Relaxed surfaces of SrCN2 (I4/mcm)

Miller indices refer to the conventional cell with roughly a = 5.7 Å, c = 6.5 Å. A slab's termination, or an adsorbate's site, needn't be the most stable one. Unless it was free, the lattice is the bulk crystal's, which may come from another functional.

A (112) slab (8 C, 16 N and 8 Sr atoms), relaxed in r2SCAN:
32
Lattice="5.2803 0 0 0 8.17 0 0 0 24.7235" pbc="T T F"
N 3.59 6.128 7.906
C 4.652 6.128 8.504
N 4.696 0.812 8.578
C 4.691 2.043 8.566
N 4.696 3.273 8.578
Sr 2.187 4.17 8.559
Sr 2.187 8.085 8.559
N 0.434 6.128 9.149
N 1.736 2.043 10.231
Sr 5.255 4.087 11.048
Sr 5.255 8.168 11.048
C 2.654 2.043 11.05
N 2.597 4.898 11.088
C 2.596 6.128 11.09
N 2.597 7.357 11.088
N 3.572 2.043 11.867
N 4.829 6.128 12.856
N 0.524 0.813 13.635
C 0.525 2.043 13.634
N 0.524 3.272 13.635
Sr 3.146 0.002 13.676
Sr 3.146 4.083 13.676
C 0.467 6.128 13.673
N 1.385 6.128 14.493
N 2.687 2.043 15.575
N 3.705 4.897 16.146
N 3.705 7.358 16.146
Sr 0.934 0.085 16.164
C 3.749 2.043 16.22
Sr 0.934 4 16.164
C 3.71 6.128 16.158
N 4.812 2.043 16.818

A (100) slab (8 C, 16 N and 8 Sr atoms), relaxed in r2SCAN:
32
Lattice="5.7771 0 0 0 6.6915 0 0 0 25.8047" pbc="T T F"
N 1.736 0 7.815
N 4.041 3.346 7.815
C 2.749 0 8.483
C 3.028 3.346 8.483
Sr 0 1.673 8.696
Sr 0 5.019 8.696
N 3.762 0 9.225
N 2.015 3.346 9.225
N 0.866 0 10.661
N 4.911 3.346 10.661
Sr 2.889 1.673 11.392
Sr 2.889 5.019 11.392
C 5.74 0 11.496
C 0.037 3.346 11.496
N 4.834 0 12.325
N 0.943 3.346 12.325
N 1.946 0 13.48
N 3.831 3.346 13.48
C 2.852 0 14.309
C 2.925 3.346 14.309
Sr 0 1.673 14.412
Sr 0 5.019 14.412
N 3.755 0 15.143
N 2.022 3.346 15.143
N 0.873 0 16.579
N 4.904 3.346 16.579
Sr 2.889 1.673 17.108
Sr 2.889 5.019 17.108
C 5.638 0 17.322
C 0.139 3.346 17.322
N 4.625 0 17.989
N 1.153 3.346 17.989

A (101) slab (12 C, 24 N and 12 Sr atoms), relaxed in r2SCAN:
48
Lattice="5.7771 0 0 0 8.8403 0 0 0 28.5186" pbc="T T F"
Sr 0.088 1.22 7.865
N 4.087 2.974 7.964
N 0.895 7.781 8.201
C 3.007 2.712 8.466
C 0.056 7.147 8.839
N 1.922 2.414 9.001
N 5.001 6.534 9.51
Sr 5.694 4 9.848
Sr 2.858 7.9 9.906
N 4.836 1.155 10.242
N 1.916 5.663 10.55
C 5.748 0.654 10.905
C 2.839 5.067 11.081
N 0.882 0.154 11.56
N 3.763 4.47 11.64
Sr 2.873 1.915 11.975
Sr 5.735 6.34 12.144
N 0.844 3.697 12.492
N 3.739 8.181 12.519
C 5.748 3.148 13.159
C 2.855 7.624 13.17
N 4.871 2.599 13.825
N 1.973 7.064 13.817
Sr 5.748 0.084 14.261
Sr 2.86 4.383 14.258
N 1.982 1.868 14.693
N 4.861 6.243 14.702
C 5.744 5.683 15.349
C 2.859 1.32 15.36
N 3.733 0.77 16.026
N 0.85 5.127 16
Sr 2.847 6.967 16.374
Sr 5.762 2.552 16.544
N 0.875 8.838 16.878
N 3.771 4.313 16.958
C 5.728 8.241 17.438
C 2.86 3.813 17.614
N 4.805 7.645 17.969
N 1.947 3.313 18.277
Sr 5.747 5.408 18.613
Sr 2.806 0.467 18.671
N 2.112 6.774 19.009
N 4.81 2.053 19.517
C 2.945 6.161 19.68
C 0.118 1.756 20.052
N 3.784 5.527 20.318
N 1.199 1.493 20.555
Sr 2.976 3.248 20.653

A (001) slab (8 C, 16 N and 8 Sr atoms), relaxed in r2SCAN:
32
Lattice="5.7771 0 0 0 5.7771 0 0 0 28.7831" pbc="T T F"
C 2.889 0 8.063
N 2.017 0.871 8.099
N 3.76 4.906 8.099
Sr 0 0 9.36
Sr 2.889 2.889 9.36
N 0.869 2.019 11.039
C 0 2.889 11.046
N 4.908 3.758 11.039
C 2.889 0 11.05
N 3.759 0.87 11.055
N 2.018 4.907 11.055
Sr 0 0 12.718
Sr 2.889 2.889 12.718
C 2.889 0 14.396
N 2.019 0.87 14.397
N 4.908 2.019 14.386
C 0 2.889 14.387
N 0.87 3.758 14.386
N 3.758 4.908 14.397
Sr 0 0 16.065
Sr 2.889 2.889 16.065
C 2.889 0 17.737
N 3.758 0.869 17.744
N 0.87 2.018 17.728
C 0 2.889 17.733
N 4.907 3.759 17.728
N 2.019 4.908 17.744
Sr 0 0 19.423
Sr 2.889 2.889 19.423
N 4.906 2.017 20.684
C 0 2.889 20.72
N 0.871 3.76 20.684
